Relaxed structures: I4/mcm RbN3(112) on C2/m Ga2O3(100)

1 cell of RbN3(112) on 3 of Ga2O3(100), with [11-1] along [001]; the film is strained by +3.1% and +0.9% in the plane and +0.5% along its normal. The learned potential PET-MAD placed the film on the substrate, for up to three pairs of terminations. DFT then relaxed up to 6 Å on each side of the interface, with the rest of the substrate held and the rest of the film rigid, and the same atoms of each slab alone.

The interface (48 Ga, 42 N, 72 O and 14 Rb atoms), relaxed in r2SCAN+rVV10:
176
Lattice="0 5.807 0 -9.119 0 0 0 0 56" pbc="T T F"
O -7.601 1.219 7.125
O -4.562 1.219 7.125
O -1.522 1.219 7.125
O -7.599 4.522 7.143
O -4.56 4.522 7.143
O -1.52 4.522 7.143
Ga -6.081 5.777 7.402
Ga -3.042 5.777 7.402
Ga -0.002 5.777 7.402
Ga -7.6 2.866 8.003
Ga -4.56 2.866 8.003
Ga -1.52 2.866 8.003
O -6.08 2.854 9.065
O -3.04 2.854 9.065
O -0.001 2.854 9.065
O -6.079 5.8 9.293
O -3.04 5.8 9.293
O 0 5.8 9.293
Ga -7.599 5.769 10.307
Ga -4.559 5.769 10.307
Ga -1.52 5.769 10.307
Ga -6.081 2.958 11.013
Ga -3.042 2.958 11.013
Ga -0.002 2.958 11.013
O -7.601 4.153 11.148
O -4.561 4.153 11.148
O -1.522 4.153 11.148
O -7.6 1.573 11.218
O -4.561 1.573 11.218
O -1.521 1.573 11.218
O -6.079 2.749 13.037
O -3.04 2.749 13.037
O 0 2.749 13.037
O -6.079 0.141 13.125
O -3.04 0.141 13.125
O 0 0.141 13.125
Ga -7.599 1.353 13.205
Ga -4.559 1.353 13.205
Ga -1.52 1.353 13.205
Ga -6.079 4.341 14.012
Ga -3.04 4.341 14.012
Ga 0 4.341 14.012
O -7.599 1.485 15.135
O -4.559 1.485 15.135
O -1.52 1.485 15.135
O -7.599 4.299 15.051
O -4.559 4.299 15.051
O -1.52 4.299 15.051
Ga -6.079 1.442 16.174
Ga -3.04 1.442 16.174
Ga 0 1.442 16.174
Ga -7.599 4.431 16.982
Ga -4.559 4.431 16.982
Ga -1.52 4.431 16.982
O -6.079 3.035 17.15
O -3.04 3.035 17.15
O 0 3.035 17.15
O -6.079 5.643 17.061
O -3.04 5.643 17.061
O 0 5.643 17.061
O -7.599 4.206 18.978
O -4.559 4.206 18.978
O -1.52 4.206 18.978
O -7.599 1.599 19.066
O -4.559 1.599 19.066
O -1.52 1.599 19.066
Ga -6.079 2.811 19.146
Ga -3.04 2.811 19.146
Ga 0 2.811 19.146
Ga -7.599 5.799 19.954
Ga -4.559 5.799 19.954
Ga -1.52 5.799 19.954
O -6.079 5.756 20.993
O -3.04 5.756 20.993
O 0 5.756 20.993
O -6.079 2.943 21.076
O -3.04 2.943 21.076
O 0 2.943 21.076
Ga -7.599 2.9 22.115
Ga -4.559 2.9 22.115
Ga -1.52 2.9 22.115
Ga -6.079 0.081 22.923
Ga -3.04 0.081 22.923
Ga 0 0.081 22.923
O -7.599 1.293 23.003
O -4.559 1.293 23.003
O -1.52 1.293 23.003
O -7.599 4.492 23.091
O -4.559 4.492 23.091
O -1.52 4.492 23.091
O -9.111 5.659 24.905
O -6.078 5.675 24.929
O -3.05 5.667 24.913
O -9.111 3.06 24.983
O -6.078 3.057 25.02
O -3.05 3.066 24.987
Ga -7.597 4.266 25.084
Ga -4.564 4.272 25.083
Ga -1.518 4.26 25.076
Ga -9.094 1.45 25.852
Ga -6.077 1.456 25.927
Ga -3.069 1.461 25.863
O -1.518 1.427 26.837
O -7.611 1.423 26.934
O -4.551 1.433 26.951
O -7.612 4.384 27.015
O -4.556 4.394 27.018
O -1.514 4.388 26.997
Ga -6.084 4.382 28.035
Ga -3.031 4.394 28.034
Ga -0.008 4.341 28.053
Ga -1.517 1.439 28.717
Ga -7.606 1.423 28.893
Ga -4.554 1.499 28.917
O -2.974 2.764 28.937
O -6.075 0.149 29.04
O -0.04 0.148 28.979
O -3.002 0.169 29.038
O -0.036 2.737 29.009
O -6.12 2.762 28.954
N -4.497 1.838 31.017
N -7.774 1.311 31.203
Rb -6.663 4.074 31.429
Rb -2.083 4.068 31.394
N -8.925 1.297 31.489
N -4.431 0.903 31.732
N -0.945 1.282 31.735
N -4.37 5.795 32.455
N -8.955 4.408 33.476
Rb -6.775 0.561 34.239
N -8.923 3.504 34.232
N -5.583 3.425 34.272
N -4.406 3.425 34.279
N -3.228 3.427 34.286
Rb -2.1 0.55 34.366
N -8.896 2.603 34.988
N -4.617 0.842 36.23
Rb -2.101 3.011 37.045
N -7.77 5.459 37.033
N -8.869 0.07 37.081
N -4.306 0.088 37.08
N -0.847 0.493 37.128
Rb -6.533 2.941 37.129
N -4.007 5.13 37.929
N -0.057 3.216 39.072
N -3.211 2.027 39.876
N -4.31 2.445 39.923
N -8.865 2.462 39.922
Rb -6.661 5.385 39.887
N -5.407 2.868 39.97
Rb -1.973 5.316 39.971
N -8.567 1.698 40.771
N -4.617 5.591 41.914
Rb -2.101 1.953 42.729
N -7.77 4.401 42.718
Rb -6.533 1.883 42.814
N -8.869 4.819 42.765
N -4.306 4.837 42.765
N -0.847 5.242 42.812
N -4.007 4.072 43.613
N -8.84 2.325 44.917
N -5.385 1.41 45.593
N -4.208 1.43 45.614
N -3.035 1.453 45.622
Rb -6.486 4.313 45.582
Rb -1.894 4.374 45.635
N -8.81 1.444 45.692
N -8.775 0.558 46.47
N -4.214 4.818 47.721
N -7.581 3.78 48.317
N -4.214 3.771 48.268
Rb -6.438 0.914 48.416
Rb -1.992 0.924 48.445
N -8.757 3.779 48.36
N -0.814 3.78 48.407
N -4.215 2.733 48.806

The strained slab of I4/mcm RbN3(112) alone (42 N and 14 Rb atoms), relaxed in r2SCAN+rVV10:
56
Lattice="0 5.807 0 -9.119 0 0 0 0 32" pbc="T T F"
N -4.421 2.214 7.123
N -7.823 1.157 7.537
Rb -6.658 4.004 7.515
Rb -2.199 4.025 7.54
N -9.001 1.167 7.579
N -1.06 1.176 7.614
N -4.427 1.179 7.669
N -4.432 0.133 8.225
N -8.992 4.378 9.474
Rb -6.759 0.57 10.288
Rb -2.16 0.627 10.34
N -8.957 3.493 10.254
N -5.605 3.488 10.326
N -4.43 3.51 10.338
N -3.251 3.528 10.353
N -8.927 2.613 11.034
N -4.636 0.88 12.3
Rb -2.121 3.049 13.115
N -7.79 5.497 13.104
N -8.889 0.108 13.151
N -4.326 0.126 13.15
N -0.867 0.531 13.198
Rb -6.552 2.979 13.199
N -4.027 5.168 13.999
N -0.077 3.254 15.142
N -3.23 2.065 15.946
N -8.885 2.5 15.992
N -4.33 2.483 15.993
N -5.427 2.906 16.04
Rb -6.681 5.423 15.957
Rb -1.993 5.354 16.041
N -8.586 1.736 16.841
N -4.636 5.629 17.984
Rb -2.121 1.991 18.799
N -7.79 4.439 18.788
N -8.889 4.857 18.835
N -4.326 4.875 18.835
Rb -6.552 1.921 18.884
N -0.867 5.28 18.882
N -4.027 4.11 19.683
N -8.859 2.363 20.987
N -5.404 1.448 21.663
N -4.228 1.468 21.684
N -3.054 1.491 21.692
Rb -6.506 4.351 21.652
Rb -1.913 4.412 21.705
N -8.83 1.482 21.763
N -8.795 0.596 22.54
N -4.233 4.856 23.791
N -4.233 3.808 24.338
N -8.777 3.817 24.43
N -7.601 3.818 24.387
Rb -6.457 0.952 24.486
Rb -2.011 0.962 24.515
N -0.834 3.818 24.477
N -4.235 2.771 24.876
